Relaxed surfaces of Th2N4C (P-3m1)

Miller indices refer to the conventional cell with roughly a = 3.9 Å, c = 8.3 Å. A slab's termination, or an adsorbate's site, needn't be the most stable one. Unless it was free, the lattice is the bulk crystal's, which may come from another functional.

A (10-11) slab (3 C, 12 N and 6 Th atoms), relaxed in RPBE:
21
Lattice="4.0021 0 0 2.001 9.1771 0 0 0 23.7815" pbc="T T F"
N 2.001 6.904 7.99
N 2.001 1.477 8.385
Th 4.002 5.879 8.643
C 2.001 2.689 8.658
Th 2.001 8.921 8.933
N 2.001 3.897 8.967
N 4.002 7.971 9.732
N 4.002 5.361 10.966
N 4.002 0.122 11.564
Th 2.001 4.34 11.73
C 4.002 1.316 11.891
Th 4.002 7.47 12.052
N 4.002 2.51 12.218
N 2.001 6.448 12.815
N 2.001 3.838 14.049
Th 4.002 2.889 14.848
N 4.002 7.912 14.814
Th 2.001 5.931 15.139
C 4.002 9.121 15.123
N 2.001 1.155 15.397
N 4.002 4.906 15.791

A (10-11) slab with NH3 added as an adsorbate (6 C, 3 H, 25 N and 12 Th atoms), relaxed in RPBE with the first 26 atoms held:
46
Lattice="8.0041 0 0 2.001 9.1771 0 0 0 23.7815" pbc="T T F"
N 2.001 6.904 6.74
N 6.003 6.904 6.74
N 2.001 1.477 7.135
N 6.003 1.477 7.135
C 2.001 2.689 7.408
C 6.003 2.689 7.408
Th 4.002 5.879 7.393
Th 8.004 5.879 7.393
N 2.001 3.897 7.717
N 6.003 3.897 7.717
Th 2.001 8.921 7.683
Th 6.003 8.921 7.683
N 4.002 7.971 8.482
N 8.004 7.971 8.482
N 4.002 5.361 9.716
N 8.004 5.361 9.716
N 4.002 0.122 10.314
N 8.004 0.122 10.314
Th 2.001 4.34 10.48
Th 6.003 4.34 10.48
C 4.002 1.316 10.641
C 8.004 1.316 10.641
Th 4.002 7.47 10.802
Th 8.004 7.47 10.802
N 4.002 2.51 10.968
N 8.004 2.51 10.968
N 1.999 6.449 11.56
N 6.005 6.448 11.562
N 2.002 3.849 12.814
N 6 3.848 12.815
N 3.998 7.919 13.541
Th 8.005 2.9 13.593
N 8.008 7.9 13.561
Th 4.002 2.906 13.664
Th 1.996 5.946 13.88
Th 6.008 5.945 13.88
C 3.966 9.123 13.865
C 8.042 9.108 13.875
N 1.936 1.15 14.161
N 6.072 1.137 14.159
N 8.004 4.912 14.571
N 4.001 4.958 14.556
N 4.008 2.287 16.397
H 3.205 1.71 16.654
H 4.851 1.775 16.663
H 3.971 3.148 16.943

A (10-11) slab with NH3 added as an adsorbate (6 C, 3 H, 25 N and 12 Th atoms), relaxed in RPBE with the first 26 atoms held:
46
Lattice="8.0041 0 0 2.001 9.1771 0 0 0 23.7815" pbc="T T F"
N 2.001 6.904 6.74
N 6.003 6.904 6.74
N 2.001 1.477 7.135
N 6.003 1.477 7.135
C 2.001 2.689 7.408
C 6.003 2.689 7.408
Th 4.002 5.879 7.393
Th 8.004 5.879 7.393
N 2.001 3.897 7.717
N 6.003 3.897 7.717
Th 2.001 8.921 7.683
Th 6.003 8.921 7.683
N 4.002 7.971 8.482
N 8.004 7.971 8.482
N 4.002 5.361 9.716
N 8.004 5.361 9.716
N 4.002 0.122 10.314
N 8.004 0.122 10.314
Th 2.001 4.34 10.48
Th 6.003 4.34 10.48
C 4.002 1.316 10.641
C 8.004 1.316 10.641
Th 4.002 7.47 10.802
Th 8.004 7.47 10.802
N 4.002 2.51 10.968
N 8.004 2.51 10.968
N 2.001 6.443 11.563
N 6.003 6.452 11.563
N 1.998 3.837 12.801
N 6.004 3.821 12.804
Th 4.007 2.894 13.596
Th 7.998 2.896 13.601
N 3.977 7.928 13.555
N 8.035 7.937 13.55
Th 2.001 5.931 13.876
Th 6 5.952 13.923
C 3.991 9.129 13.891
C 8.014 9.132 13.903
N 2.005 1.156 14.197
N 5.99 1.155 14.229
N 3.994 4.905 14.557
N 8.011 4.906 14.56
H 6.339 8.29 16.396
N 6.078 7.303 16.467
H 5.196 7.265 16.98
H 6.785 6.852 17.051
